Relaxed structures: Pnma MoO3(100) on Fd-3m La2Zr2O7(110)

6 cells of MoO3(100) on 1 of La2Zr2O7(110), with [001] along [1-10]; the film is strained by −2.3% and −2.5% in the plane and +3.3% along its normal. The learned potential PET-MAD placed the film on the substrate, for up to three pairs of terminations. DFT then relaxed up to 6 Å on each side of the interface, with the rest of the substrate held and the rest of the film rigid, and the same atoms of each slab alone.

The strained slab of Pnma MoO3(100) alone (36 Mo and 108 O atoms), relaxed in r2SCAN+rVV10:
144
Lattice="7.6252 0 0 0 10.7837 0 0 0 33.6" pbc="T T F"
O 3.252 2.447 6.621
O 7.055 2.445 6.621
O 3.25 6.04 6.621
O 7.056 6.04 6.621
O 3.238 9.636 6.621
O 7.068 9.634 6.621
Mo 3.13 2.447 8.281
Mo 6.942 2.446 8.282
Mo 3.13 6.042 8.282
Mo 6.942 6.04 8.282
Mo 3.128 9.636 8.282
Mo 6.943 9.635 8.281
O 1.391 2.446 8.542
O 5.203 2.449 8.55
O 1.391 6.045 8.544
O 5.203 6.039 8.548
O 5.203 9.636 8.538
O 1.391 9.637 8.554
O 7.216 0.649 8.872
O 3.405 0.651 8.872
O 3.402 4.245 8.873
O 7.219 4.244 8.872
O 3.406 7.84 8.872
O 7.215 7.839 8.872
O 3.338 2.445 10.753
O 7.154 2.446 10.753
O 3.338 6.039 10.753
O 7.153 6.041 10.753
O 3.342 9.634 10.752
O 7.149 9.635 10.753
O 1.54 0.646 11.072
O 5.353 0.65 11.072
O 1.541 4.244 11.073
O 5.353 4.242 11.072
O 1.54 7.84 11.072
O 5.353 7.835 11.072
Mo 3.619 0.648 11.338
Mo 7.431 0.648 11.338
Mo 3.618 4.242 11.338
Mo 7.431 4.243 11.338
Mo 3.619 7.836 11.338
Mo 7.431 7.838 11.338
O 3.498 0.648 13.003
O 7.311 0.648 13.003
O 3.498 4.243 13.003
O 7.311 4.243 13.003
O 3.498 7.838 13.003
O 7.311 7.838 13.003
O 1.585 2.443 13.676
O 5.397 2.443 13.676
O 1.585 6.038 13.676
O 5.397 6.038 13.676
O 1.585 9.632 13.676
O 5.397 9.632 13.676
Mo 1.708 2.467 15.345
Mo 5.52 2.467 15.345
Mo 1.708 6.062 15.345
Mo 5.52 6.062 15.345
Mo 1.708 9.656 15.345
Mo 5.52 9.656 15.345
O 3.44 2.512 15.615
O 7.253 2.512 15.615
O 3.44 6.107 15.615
O 7.253 6.107 15.615
O 3.44 9.701 15.615
O 7.253 9.701 15.615
O 1.433 0.687 15.93
O 5.245 0.687 15.93
O 1.433 4.282 15.93
O 5.245 4.282 15.93
O 1.433 7.876 15.93
O 5.245 7.876 15.93
O 1.486 2.48 17.79
O 5.299 2.48 17.79
O 1.486 6.074 17.79
O 5.299 6.074 17.79
O 1.486 9.669 17.79
O 5.299 9.669 17.79
O 3.292 0.663 18.111
O 7.104 0.663 18.111
O 3.292 4.258 18.111
O 7.104 4.258 18.111
O 3.292 7.853 18.111
O 7.104 7.853 18.111
Mo 1.211 0.692 18.378
Mo 5.024 0.692 18.378
Mo 1.211 4.287 18.378
Mo 5.024 4.287 18.378
Mo 1.211 7.881 18.378
Mo 5.024 7.881 18.378
O 1.333 0.705 20.047
O 5.146 0.705 20.047
O 1.333 4.299 20.047
O 5.146 4.299 20.047
O 1.333 7.894 20.047
O 5.146 7.894 20.047
O 3.234 2.503 20.696
O 7.046 2.503 20.696
O 3.234 6.098 20.696
O 7.046 6.098 20.696
O 3.234 9.693 20.696
O 7.046 9.693 20.696
Mo 3.119 2.502 22.363
Mo 6.932 2.502 22.363
Mo 3.119 6.096 22.363
Mo 6.932 6.096 22.363
Mo 3.119 9.691 22.363
Mo 6.932 9.691 22.363
O 1.387 2.501 22.636
O 5.2 2.501 22.636
O 1.387 6.096 22.636
O 5.2 6.096 22.636
O 1.387 9.69 22.636
O 5.2 9.69 22.636
O 3.393 0.703 22.944
O 7.206 0.703 22.944
O 3.393 4.298 22.944
O 7.206 4.298 22.944
O 3.393 7.893 22.944
O 7.206 7.893 22.944
O 3.335 2.5 24.822
O 7.147 2.5 24.822
O 3.335 6.095 24.822
O 7.147 6.095 24.822
O 3.335 9.689 24.822
O 7.147 9.689 24.822
O 1.527 0.704 25.159
O 5.34 0.704 25.159
O 1.527 4.299 25.159
O 5.34 4.299 25.159
O 1.527 7.893 25.159
O 5.34 7.893 25.159
Mo 3.6 0.7 25.42
Mo 7.413 0.7 25.42
Mo 3.6 4.295 25.42
Mo 7.413 4.295 25.42
Mo 3.6 7.889 25.42
Mo 7.413 7.889 25.42
O 3.479 0.701 27.081
O 7.292 0.701 27.081
O 3.479 4.296 27.081
O 7.292 4.296 27.081
O 3.479 7.89 27.081
O 7.292 7.89 27.081
